Relaxed surfaces of Ca2Nb3O8 (C2/m)

Miller indices refer to the conventional cell with roughly a = 11.6 Å, b = 6.2 Å, c = 5.2 Å, beta = 111.6°. A slab's termination, or an adsorbate's site, needn't be the most stable one. Unless it was free, the lattice is the bulk crystal's, which may come from another functional.

A (111) slab (8 Ca, 12 Nb and 32 O atoms), relaxed in r2SCAN with the first 21 atoms held:
52
Lattice="6.5987 0 0 1.1142 7.9548 0 0 0 27.3575" pbc="T T F"
Ca 3.854 3.155 11.252
O 1.546 0.23 11.383
Nb 0.779 4.94 11.564
O 5.496 1.696 11.745
Ca 4.302 6.726 11.876
Nb 0.834 1.893 12.277
O 2.704 5.068 12.283
O 6.72 6.739 12.322
O 2.793 2.384 13.169
O 7.079 3.84 13.255
O 0.57 1.156 14.141
Nb 2.44 4.331 14.147
O 4.267 7.44 14.102
Ca 6.685 7.453 14.548
O 4.376 4.528 14.679
Nb 2.495 1.284 14.86
O 1.728 5.994 15.041
Ca 6.018 3.069 15.172
O 4.42 1.412 15.579
O 1.837 3.082 15.618
Nb 3.664 6.192 15.573
O 6.427 6.789 7.403
O 2.567 0.404 7.552
Nb 4.747 3.474 7.856
Ca 2.117 6.735 7.942
O 6.632 3.859 8.02
O 3.85 5.182 8.05
Nb 4.321 0.332 8.133
Ca 1.469 2.226 8.671
O 6.432 0.721 9.009
Nb 5.772 5.577 8.957
O 3.815 2.323 9.07
O 1.101 6.031 9.855
O 5.358 7.52 9.982
Nb 6.214 0.061 10.828
O 1.434 3.131 10.802
O 5.455 4.824 10.843
O 1.907 0.134 16.515
O 5.542 6.77 16.557
Nb 3.718 0.779 17.301
O 6.096 3.879 17.325
O 3.447 5.453 17.357
O 5.671 0.99 17.997
Ca 1.863 3.969 17.975
O 3.488 2.331 18.317
Nb 5.348 5.844 18.372
Ca 2.015 7.633 18.498
Nb 5.596 2.787 18.752
O 7.165 5.953 18.763
O 4.459 7.391 18.95
O 0.599 2.586 19.528
O 4.835 4.422 19.562
